Relaxed structures from a DFT study of these cases:
- an O vacancy near the interface of amorphous HfO2 on amorphous InGaZnO4
- an O vacancy with added F near the interface of amorphous HfO2 on amorphous InGaZnO4

They can include metastable forms and reference structures, such as a clean host or a free molecule. Learned potentials proposed many of the starting structures, and made any amorphous part.

A periodic cell (FGa20Hf40In20O160Zn20, charge -1), relaxed in r2SCAN:
261
Lattice="11 0 0 0 11 0 0 0 26.3517" pbc="T T T"
O 7.894 1.026 0.08
O 6.059 8.407 0.119
In 1.736 9.318 0.25
O 5.177 0.108 0.515
O 4.385 5.724 0.481
Ga 0.879 4.359 0.724
O 3.439 8.274 0.735
In 9.535 2.196 0.874
Zn 5.241 2.045 1.012
O 10.397 5.626 0.951
O 0.202 7.987 1.132
Zn 6.978 7.492 1.595
O 7.625 9.774 1.571
O 7.187 5.424 1.681
In 1.885 1.056 1.915
In 4.848 9.575 1.851
In 9.701 9.588 1.861
O 0.748 10.31 1.863
O 0.753 2.858 1.994
O 1.846 5.375 2.009
Zn 7.275 0.611 2.062
O 3.661 2.165 2.216
Ga 8.986 5.524 2.271
In 3.628 6.618 2.253
O 8.784 7.463 2.322
O 6.625 2.434 2.376
Ga 0.629 6.771 2.471
O 9.264 0.88 2.645
O 9.223 3.677 2.658
O 5.373 7.753 2.805
Zn 2.94 3.784 2.905
Zn 6.172 4.228 2.869
O 3.201 10.45 2.862
O 1.954 7.829 3.162
O 5.847 10.877 3.407
O 4.504 4.882 3.481
Ga 1.602 9.626 3.584
Zn 4.229 0.948 3.725
O 10.455 5.945 3.678
Zn 8.133 2.466 3.845
In 0.1 3.86 3.797
O 10.327 9.319 3.933
O 1.222 0.645 4.103
O 7.665 6.006 4.535
In 9.126 7.627 4.524
In 10.187 0.408 4.589
O 1.989 4.009 4.6
In 5.796 7.206 4.774
Ga 6.84 10.398 4.846
O 3.675 6.83 4.945
O 6.771 3.28 5.043
O 7.297 8.673 5.011
O 8.164 0.7 5.231
O 10.19 2.656 5.202
O 3.731 1.754 5.399
O 2.053 9.449 5.447
In 3.648 4.814 5.558
Ga 7.261 4.824 5.888
In 2.013 0.649 6.093
Zn 5.422 2.182 6.063
Ga 2.99 8.02 6.119
O 5.961 0.107 6.323
O 5.636 5.615 6.325
O 9.914 7.544 6.48
O 10.955 10.765 6.489
O 4.749 8.484 6.708
Zn 0.39 8.82 6.769
Ga 10.62 3.078 6.946
Ga 7.719 0.997 7.086
O 0.064 4.79 7.43
O 8.333 4.911 7.389
O 1.818 7.441 7.396
Ga 4.865 10.158 7.467
O 0.99 1.95 7.604
O 3.269 4.503 7.577
Ga 9.751 6.122 7.586
O 6.445 2.267 7.702
Zn 5.545 6.978 7.73
O 3.131 10.741 7.706
O 9.176 2.186 7.76
Zn 1.732 5.624 8.096
O 8.442 10.604 8.054
In 10.386 0.403 8.422
O 7.187 7.279 8.68
O 0.586 9.548 8.824
In 7.781 3.482 8.916
O 5.736 10.428 9.037
Zn 1.994 2.303 9.176
O 4.484 6.458 9.246
Ga 4.183 4.547 9.259
O 10.238 6.696 9.324
In 7.538 9.205 9.254
Ga 2.364 10.02 9.257
Zn 5.473 1.404 9.446
O 3.91 2.696 9.566
O 6.076 4.492 9.996
O 3.622 8.926 10.011
O 2.382 5.401 10.106
Ga 10.877 8.357 10.066
O 2.125 0.494 10.274
O 7.159 1.965 10.257
O 10.1 0.933 10.379
Ga 3.128 7.152 10.529
O 8.998 3.982 10.579
In 6.303 6.607 10.555
O 9.25 9.055 10.588
Ga 9.595 5.71 10.767
O 1.31 2.79 10.945
O 1.373 7.905 11.05
O 6.456 8.766 11.072
Ga 4.904 9.851 11.12
O 5.015 0.682 11.296
In 8.33 0.673 11.34
Zn 0.635 0.593 11.561
In 3.357 1.863 11.588
Ga 1.664 4.442 11.648
O 8.157 6.46 11.606
Zn 6.765 3.352 11.686
O 10.962 5.254 11.899
O 4.511 6.762 11.858
O 3.434 3.934 12.194
In 9.862 3.243 12.454
In 8.552 8.452 12.537
O 0.246 9.909 12.524
O 7.926 2.182 12.845
O 4.242 9.44 12.811
Ga 4.421 5.264 12.881
O 7.931 10.485 12.944
Ga 1.049 8.303 12.951
O 10.699 1.496 13.141
O 6.171 4.566 13.103
O 2.553 0.991 13.287
O 1.987 6.667 13.401
O 10.357 7.502 13.381
Zn 5.522 8.298 13.544
O 1.029 3.875 13.579
Zn 7.73 5.797 13.764
O 7.21 7.617 13.856
O 9.291 4.597 13.984
Zn 10.296 10.654 13.963
Hf 0.161 5.73 14.125
Zn 3.28 10.352 14.176
Hf 7.348 0.91 14.533
Hf 1.331 2.066 14.457
O 4.241 5.5 14.716
O 1.87 8.852 14.708
O 5.577 2.161 14.792
Hf 5.634 4.131 15.282
Hf 2.977 7.138 15.263
O 8.911 10.808 15.304
O 4.715 8.215 15.354
O 0.614 0.268 15.482
O 8.282 2.29 15.707
O 1.56 5.707 15.732
O 6.059 10.811 15.692
O 2.722 2.563 15.835
O 7.216 5.18 15.848
O 10.91 2.71 15.86
O 10.1 5.945 15.911
O 3.312 10.805 16.064
Hf 9.184 4.143 16.204
Hf 9.892 1.064 16.542
Hf 4.54 1.355 16.46
Hf 1.359 9.715 16.722
Hf 5.884 9.035 16.797
O 7.593 8.071 16.88
O 5.031 3.602 17.015
O 2.456 7.838 17.124
O 10.851 8.215 17.105
Hf 0.525 6.299 17.413
Hf 1.721 3.247 17.514
O 10.831 4.227 17.616
O 10.538 10.565 17.768
O 5.188 7.354 17.903
O 5.842 1.321 17.994
O 8.408 4.571 17.981
Hf 6.967 6.127 17.983
Hf 9.12 8.754 18.12
O 9.331 1.922 18.281
O 3.407 2.188 18.322
O 1.967 5.089 18.36
O 2.295 10.195 18.376
O 8.01 10.387 18.489
O 5.163 9.825 18.574
O 0.973 1.896 18.721
Hf 3.645 8.418 19.037
Hf 5.274 3.048 19.067
O 6.047 4.938 19.181
O 8.226 7.166 19.175
Hf 9.834 3.703 19.348
O 10.62 6.075 19.344
Hf 9.796 0.367 19.632
Hf 6.394 0.19 19.745
Hf 2.601 0.77 19.696
O 1.761 7.724 19.726
O 10.087 9.057 19.924
O 6.97 2.304 20.037
F 3.525 5.306 20.039
O 4.602 1.199 20.37
Hf 1.482 5.743 20.356
O 3.044 9.882 20.64
O 0.648 0.16 20.679
O 9.827 2.102 20.747
O 0.477 4.016 20.715
O 8.654 4.672 20.652
O 4.362 7.645 20.763
O 8.212 0.079 20.872
Hf 9.284 6.602 20.957
Hf 0.877 9.087 21.039
O 5.007 3.672 21.078
O 2.394 2.128 21.321
O 6.035 9.948 21.498
Hf 7.164 3.568 21.61
O 0.177 7.048 21.734
Hf 0.482 2.209 21.831
Hf 4.541 5.726 21.781
O 7.955 7.852 21.831
O 2.451 5.908 22.15
O 6.515 5.419 22.193
Hf 4.213 9.215 22.279
Hf 4.175 2.239 22.37
Hf 7.956 9.779 22.381
O 2.109 8.69 22.646
O 10.117 9.556 22.591
O 4.044 0.205 22.883
O 9.007 5.796 22.939
O 6.155 2.3 22.953
O 8.534 3.076 23.149
O 5.04 7.416 23.193
O 4.087 4.274 23.267
O 0.694 0.8 23.465
O 0.35 3.349 23.506
Hf 1.481 6.994 23.52
Hf 7.265 6.774 23.579
O 8.567 0.192 23.984
O 7.312 8.784 24.125
O 3.281 2.097 24.347
Hf 9.678 4.382 24.276
Hf 10.437 10.431 24.365
Hf 7.376 1.954 24.547
O 6.141 0.272 24.614
O 0.061 6.014 24.649
O 3.928 9.275 24.602
O 2.912 6.365 24.779
Hf 4.139 0.232 24.928
O 5.883 5.819 24.883
O 0.601 8.639 24.917
Hf 1.213 2.075 25.015
Hf 4.023 4.345 25.243
O 8.429 6.351 25.353
Hf 4.559 7.41 25.361
O 8.298 3.54 25.628
O 5.588 3.084 25.765
Hf 7.282 10.013 25.819
O 10.797 0.845 25.919
O 10.768 3.39 25.917
Hf 10.12 7.263 25.9
O 9.308 9.279 25.923
O 2.284 3.68 26.054
O 2.377 0.388 26.155
Zn 6.929 4.834 26.205

A periodic cell (FGa20Hf40In20O160Zn20, charge -1), relaxed in r2SCAN:
261
Lattice="11 0 0 0 11 0 0 0 26.3517" pbc="T T T"
O 7.89 1.025 0.093
O 6.064 8.417 0.103
In 1.732 9.312 0.249
O 5.137 0.13 0.544
O 4.392 5.725 0.453
Ga 0.897 4.357 0.712
O 3.443 8.274 0.725
In 9.533 2.195 0.878
O 10.406 5.624 0.926
Zn 5.221 2.077 1
O 0.208 7.979 1.119
Zn 6.98 7.496 1.583
O 7.634 9.768 1.56
O 7.191 5.429 1.661
In 1.884 1.05 1.931
In 4.843 9.571 1.855
In 9.703 9.572 1.861
O 0.743 10.303 1.869
O 0.761 2.858 1.988
O 1.853 5.371 2
Zn 7.259 0.608 2.051
O 3.656 2.168 2.224
Ga 8.993 5.522 2.238
In 3.636 6.61 2.218
O 8.784 7.458 2.32
O 6.611 2.439 2.371
Ga 0.637 6.768 2.464
O 9.223 3.678 2.641
O 9.248 0.891 2.658
O 5.373 7.746 2.796
Zn 2.943 3.789 2.908
Zn 6.175 4.24 2.852
O 3.199 10.446 2.875
O 1.962 7.823 3.152
O 5.852 10.871 3.407
O 4.51 4.891 3.479
Ga 1.601 9.615 3.586
Zn 4.237 0.951 3.723
O 10.457 5.939 3.661
Zn 8.128 2.462 3.829
In 0.097 3.855 3.788
O 10.321 9.309 3.936
O 1.216 0.642 4.106
O 7.656 5.991 4.531
In 9.118 7.612 4.518
In 10.181 0.401 4.59
O 1.985 4.008 4.599
In 5.786 7.186 4.765
Ga 6.838 10.385 4.85
O 3.668 6.824 4.96
O 7.286 8.656 5.009
O 6.782 3.257 5.054
O 8.163 0.681 5.239
O 10.184 2.658 5.198
O 3.731 1.749 5.402
O 2.041 9.44 5.45
In 3.643 4.807 5.562
Ga 7.259 4.81 5.887
In 2.009 0.643 6.093
Zn 5.424 2.171 6.066
Ga 2.983 8.015 6.131
O 5.957 0.096 6.326
O 5.633 5.599 6.327
O 9.907 7.537 6.475
O 10.947 10.768 6.495
O 4.742 8.476 6.718
Zn 0.377 8.822 6.763
Ga 10.615 3.077 6.941
Ga 7.723 0.991 7.085
O 0.06 4.787 7.431
O 8.328 4.904 7.391
O 1.808 7.445 7.409
Ga 4.86 10.151 7.47
O 0.984 1.949 7.603
O 3.261 4.502 7.583
Ga 9.746 6.117 7.584
O 6.445 2.253 7.711
Zn 5.543 6.967 7.727
O 3.125 10.735 7.706
O 9.174 2.184 7.762
Zn 1.727 5.625 8.1
O 8.442 10.607 8.068
In 10.383 0.411 8.437
O 7.186 7.272 8.679
O 0.573 9.555 8.824
In 7.777 3.477 8.922
O 5.733 10.418 9.041
Zn 1.998 2.303 9.163
Ga 4.181 4.541 9.265
O 4.49 6.45 9.25
O 10.232 6.696 9.321
In 7.54 9.196 9.251
Ga 2.355 10.006 9.253
Zn 5.484 1.397 9.439
O 3.915 2.682 9.548
O 6.075 4.482 10.004
O 3.623 8.915 9.997
O 2.384 5.4 10.108
Ga 10.869 8.355 10.059
O 2.122 0.484 10.269
O 7.155 1.969 10.279
O 10.077 0.947 10.4
Ga 3.133 7.147 10.535
O 9.006 3.978 10.571
In 6.308 6.597 10.553
O 9.246 9.054 10.592
Ga 9.603 5.705 10.767
O 1.318 2.78 10.94
O 1.372 7.916 11.037
O 6.465 8.767 11.076
Ga 4.906 9.842 11.1
O 5.031 0.672 11.296
In 8.3 0.654 11.356
Zn 0.63 0.604 11.555
In 3.366 1.848 11.561
Ga 1.681 4.431 11.649
O 8.159 6.446 11.607
Zn 6.745 3.341 11.708
O 10.973 5.236 11.888
O 4.524 6.747 11.865
O 3.468 3.918 12.15
In 9.86 3.228 12.428
In 8.55 8.451 12.542
O 0.246 9.93 12.525
O 4.226 9.412 12.78
O 7.917 2.167 12.874
Ga 4.436 5.237 12.883
Ga 1.04 8.312 12.932
O 7.984 10.492 12.995
O 6.166 4.541 13.134
O 10.746 1.533 13.17
O 2.601 0.986 13.282
O 1.99 6.681 13.379
O 10.357 7.499 13.352
Zn 5.505 8.256 13.504
O 1.114 3.901 13.568
Zn 7.742 5.78 13.737
O 7.202 7.611 13.843
O 9.347 4.581 13.964
Zn 10.302 10.686 13.965
Hf 0.168 5.734 14.109
Zn 3.258 10.316 14.137
Hf 1.405 2.101 14.436
Hf 7.398 0.947 14.596
O 4.222 5.514 14.708
O 1.839 8.854 14.69
O 5.631 2.248 15.021
Hf 2.955 7.147 15.242
O 4.711 8.199 15.329
O 8.95 10.85 15.349
Hf 5.629 4.225 15.387
O 0.656 0.288 15.476
O 8.397 2.322 15.71
O 7.306 5.183 15.707
O 1.551 5.725 15.722
O 6.073 10.821 15.701
O 2.862 2.606 15.793
O 0.075 2.744 15.906
O 10.105 5.988 15.891
O 3.315 10.738 16.033
Hf 9.155 4.22 16.206
Hf 4.512 1.254 16.491
Hf 9.976 1.121 16.556
Hf 1.33 9.72 16.711
Hf 5.873 9.018 16.767
O 7.562 8.046 16.914
O 2.443 7.883 17.104
O 10.821 8.247 17.111
O 5.304 4.224 17.299
Hf 1.729 3.308 17.433
Hf 0.513 6.339 17.424
O 10.814 4.283 17.604
O 10.533 10.596 17.784
O 5.154 7.401 17.936
O 5.842 1.52 17.989
O 8.315 4.577 17.989
Hf 6.843 6.09 18.145
Hf 9.079 8.76 18.126
O 3.451 2.245 18.218
O 9.371 1.95 18.294
O 2.022 5.145 18.253
O 2.265 10.251 18.356
O 5.125 9.954 18.465
O 7.987 10.412 18.51
O 1.031 1.987 18.707
Hf 3.613 8.494 18.997
Hf 5.179 3.217 19.099
O 8.229 7.16 19.184
Hf 9.88 3.745 19.345
O 10.676 6.058 19.35
Hf 9.776 0.387 19.644
Hf 6.391 0.302 19.711
Hf 2.592 0.828 19.673
O 6.025 5.176 19.658
O 1.79 7.704 19.705
O 10.068 9.034 19.929
O 6.937 2.404 20.035
O 3.501 4.726 20.163
Hf 1.673 5.629 20.299
O 4.572 1.299 20.35
O 0.64 0.174 20.639
O 8.716 4.707 20.644
O 3.071 9.915 20.595
O 0.516 4.019 20.727
O 4.378 7.645 20.679
O 9.82 2.143 20.751
O 8.185 0.149 20.881
Hf 9.354 6.645 20.949
Hf 0.897 9.076 20.996
F 5.195 3.549 21.209
O 2.395 2.074 21.375
O 6.022 9.982 21.433
Hf 4.601 5.726 21.55
Hf 7.36 3.554 21.663
O 0.195 7.123 21.772
O 7.952 7.842 21.814
Hf 0.478 2.231 21.851
O 2.575 6.07 22.078
O 6.516 5.293 22.287
Hf 4.237 9.2 22.25
Hf 4.161 2.158 22.445
Hf 7.944 9.778 22.358
O 2.126 8.756 22.618
O 10.082 9.597 22.568
O 4.068 0.175 22.906
O 9.025 5.767 22.91
O 6.198 2.274 22.95
O 8.634 3.013 23.181
O 4.06 4.216 23.174
O 5.107 7.464 23.151
O 0.687 0.808 23.466
O 0.389 3.368 23.521
Hf 7.263 6.754 23.549
Hf 1.518 7.033 23.469
O 8.547 0.178 24.002
O 7.338 8.784 24.108
Hf 9.699 4.41 24.302
Hf 10.432 10.43 24.349
O 3.294 2.056 24.369
O 6.131 0.261 24.646
Hf 7.379 1.942 24.561
O 0.105 6.024 24.624
O 3.902 9.255 24.606
O 2.946 6.345 24.732
O 5.884 5.827 24.868
O 0.617 8.649 24.892
Hf 4.135 0.19 24.976
Hf 1.206 2.067 25.024
Hf 4.011 4.363 25.152
O 8.464 6.336 25.314
Hf 4.572 7.407 25.338
O 8.29 3.552 25.621
O 5.579 3.103 25.748
Hf 7.312 9.999 25.802
O 10.782 0.844 25.914
O 10.768 3.384 25.925
Hf 10.146 7.262 25.868
O 9.329 9.27 25.914
O 2.289 3.691 26.016
O 2.361 0.382 26.17
Zn 6.887 4.811 26.198

A periodic cell (FGa20Hf40In20O160Zn20, charge -1), relaxed in r2SCAN:
261
Lattice="11 0 0 0 11 0 0 0 26.3517" pbc="T T T"
O 7.867 1.04 0.074
O 6.048 8.394 0.12
In 1.724 9.306 0.228
O 5.179 0.086 0.483
O 4.381 5.703 0.456
Ga 0.88 4.338 0.726
O 3.433 8.256 0.689
In 9.52 2.172 0.885
O 10.39 5.608 0.909
Zn 5.238 2.025 1.002
O 0.208 7.969 1.12
O 7.625 9.774 1.548
Zn 6.98 7.501 1.604
O 7.182 5.426 1.702
In 4.839 9.559 1.826
In 1.883 1.041 1.901
In 9.697 9.573 1.854
O 0.748 10.293 1.853
O 0.772 2.851 2.003
O 1.845 5.366 2
Zn 7.266 0.599 2.067
O 3.66 2.151 2.2
Ga 8.996 5.516 2.242
In 3.638 6.597 2.225
O 8.788 7.459 2.313
O 6.623 2.426 2.368
Ga 0.644 6.768 2.467
O 9.261 0.863 2.641
O 9.227 3.667 2.647
O 5.363 7.747 2.8
O 3.203 10.444 2.84
Zn 2.941 3.765 2.909
Zn 6.184 4.214 2.908
O 1.973 7.823 3.141
O 5.844 10.862 3.397
O 4.499 4.873 3.477
Ga 1.611 9.616 3.573
Zn 4.231 0.939 3.714
O 10.458 5.937 3.653
In 0.102 3.854 3.795
Zn 8.143 2.459 3.85
O 10.329 9.305 3.924
O 1.225 0.634 4.09
O 7.665 6.004 4.543
In 9.127 7.615 4.52
In 10.193 0.392 4.586
O 1.989 4.002 4.601
In 5.793 7.203 4.773
Ga 6.841 10.396 4.84
O 3.676 6.825 4.947
O 6.771 3.286 5.034
O 7.299 8.67 4.993
O 8.168 0.699 5.219
O 10.185 2.65 5.195
O 3.74 1.748 5.388
O 2.066 9.444 5.431
In 3.644 4.813 5.563
Ga 7.264 4.823 5.898
In 2.022 0.636 6.08
Zn 5.427 2.177 6.069
Ga 2.998 8.02 6.119
O 5.967 0.109 6.315
O 5.638 5.612 6.328
O 9.919 7.532 6.473
O 10.963 10.751 6.484
O 4.763 8.478 6.701
Zn 0.392 8.809 6.775
Ga 10.627 3.075 6.94
Ga 7.736 0.996 7.079
O 0.073 4.786 7.422
O 8.339 4.907 7.397
O 1.824 7.443 7.392
Ga 4.879 10.152 7.461
O 1 1.942 7.58
O 3.273 4.506 7.584
Ga 9.76 6.118 7.592
O 6.466 2.264 7.703
Zn 5.556 6.975 7.736
O 3.141 10.728 7.691
O 9.187 2.183 7.759
O 8.454 10.593 8.031
Zn 1.736 5.628 8.108
In 10.394 0.396 8.419
O 7.197 7.283 8.686
O 0.595 9.544 8.824
In 7.794 3.481 8.936
O 5.755 10.427 9.026
Zn 2.034 2.303 9.127
Ga 2.376 10.008 9.245
Ga 4.198 4.547 9.271
O 4.506 6.455 9.255
O 10.265 6.698 9.323
In 7.559 9.209 9.258
Zn 5.508 1.396 9.439
O 3.948 2.683 9.525
O 6.094 4.49 10.011
O 3.643 8.92 9.994
O 2.393 5.412 10.097
Ga 10.902 8.364 10.088
O 2.144 0.488 10.252
O 7.171 1.978 10.297
O 10.084 0.93 10.368
Ga 3.147 7.154 10.542
O 9.029 3.988 10.573
In 6.323 6.61 10.562
O 9.261 9.037 10.585
Ga 9.626 5.717 10.77
O 1.368 2.788 10.897
O 1.4 7.906 11.066
O 6.48 8.79 11.083
Ga 4.912 9.849 11.111
O 5.042 0.677 11.291
In 8.333 0.681 11.38
Zn 0.642 0.611 11.523
In 3.38 1.866 11.544
Ga 1.695 4.428 11.633
O 8.176 6.451 11.611
Zn 6.734 3.34 11.727
O 10.991 5.246 11.899
O 4.536 6.763 11.87
O 3.508 3.947 12.111
In 9.845 3.277 12.461
In 8.591 8.442 12.546
O 0.239 9.923 12.475
O 4.233 9.429 12.793
O 7.919 2.177 12.912
Ga 4.451 5.255 12.895
Ga 1.047 8.342 12.973
O 8.108 10.501 13.023
O 10.764 1.57 13.086
O 6.177 4.548 13.149
O 2.631 1.019 13.276
O 2.005 6.716 13.439
O 10.386 7.492 13.383
O 1.173 3.919 13.536
Zn 5.522 8.289 13.521
Zn 7.737 5.803 13.75
O 7.214 7.635 13.839
Zn 10.209 10.71 13.884
O 9.358 4.641 13.986
Hf 0.232 5.73 14.141
Zn 3.24 10.336 14.134
Hf 1.399 2.105 14.419
Hf 7.426 0.989 14.673
O 4.264 5.571 14.715
O 1.855 8.89 14.738
O 5.646 2.277 15.062
O 0.566 0.25 15.271
Hf 2.988 7.193 15.277
Hf 5.634 4.252 15.417
O 4.723 8.265 15.351
O 8.945 10.903 15.409
O 10.992 2.884 15.737
O 7.313 5.206 15.721
O 6.049 10.852 15.745
O 8.409 2.36 15.778
O 2.888 2.69 15.771
O 1.652 5.695 15.795
O 10.209 6.004 15.937
O 3.27 10.803 16.038
Hf 9.201 4.256 16.195
Hf 4.501 1.292 16.503
Hf 10.083 1.167 16.571
Hf 1.324 9.922 16.733
Hf 5.888 9.041 16.804
O 7.571 8.066 16.899
O 2.443 7.849 17.152
O 10.877 8.264 17.153
O 5.323 4.206 17.338
Hf 1.687 3.153 17.409
Hf 0.653 6.402 17.446
O 1.104 1.261 17.455
O 10.897 4.254 17.647
O 10.352 10.526 17.816
O 5.14 7.383 17.904
O 5.783 1.447 18.049
O 8.324 4.589 17.982
Hf 9.088 8.751 18.112
Hf 6.769 6.079 18.171
O 9.459 1.991 18.336
O 3.382 2.234 18.287
O 2.335 10.163 18.413
O 5.108 9.877 18.549
O 2.074 5.136 18.59
O 7.913 10.379 18.605
Hf 3.551 8.457 18.995
Hf 5.154 3.189 19.164
O 8.106 7.173 19.196
Hf 9.83 3.841 19.341
O 10.568 6.093 19.302
F 1.069 2.574 19.45
Hf 9.607 0.418 19.65
Hf 2.527 0.787 19.707
O 5.805 5.249 19.691
O 1.658 7.76 19.714
Hf 6.279 0.219 19.759
O 9.965 8.886 19.994
O 6.792 2.471 20.162
O 4.503 1.233 20.379
Hf 1.38 5.764 20.378
O 0.501 0.172 20.504
O 8.56 4.807 20.539
O 4.264 7.573 20.673
O 2.978 9.921 20.663
O 9.646 2.235 20.79
O 4.121 3.8 20.812
Hf 9.262 6.701 20.911
O 8.075 0.186 20.959
O 0.243 4.232 20.993
Hf 0.791 9.108 21.037
O 2.27 1.902 21.506
O 5.971 9.9 21.453
Hf 4.668 5.692 21.59
Hf 7.537 3.498 21.719
O 0.154 7.076 21.766
Hf 0.378 2.324 21.86
O 7.888 7.817 21.863
O 2.553 5.925 21.999
Hf 4.111 2.303 22.343
O 6.508 5.17 22.291
Hf 4.172 9.198 22.268
Hf 7.884 9.766 22.403
O 2.075 8.682 22.626
O 10.052 9.575 22.563
O 4.048 0.195 22.868
O 6.163 2.395 22.884
O 8.962 5.657 22.881
O 5.087 7.364 23.107
O 4.145 4.265 23.229
O 8.703 2.903 23.276
O 0.552 0.842 23.442
Hf 1.526 6.949 23.447
O 0.416 3.405 23.565
Hf 7.242 6.702 23.557
O 8.496 0.112 24.03
O 7.255 8.745 24.129
O 3.263 2.096 24.326
Hf 9.688 4.421 24.35
Hf 10.387 10.427 24.365
O 3.949 9.242 24.535
O 6.115 0.293 24.585
Hf 7.303 1.984 24.584
O 0.091 6.022 24.616
O 2.946 6.325 24.718
Hf 4.119 0.219 24.886
O 5.889 5.817 24.898
O 0.591 8.634 24.886
Hf 1.19 2.058 25.002
Hf 4.003 4.335 25.19
O 8.477 6.331 25.286
Hf 4.575 7.396 25.328
O 8.248 3.584 25.641
O 5.576 3.056 25.737
Hf 7.265 10.012 25.797
O 10.785 0.808 25.93
O 10.745 3.347 25.944
Hf 10.143 7.274 25.871
O 9.291 9.252 25.918
O 2.264 3.675 26.025
O 2.37 0.363 26.122
Zn 6.868 4.826 26.25
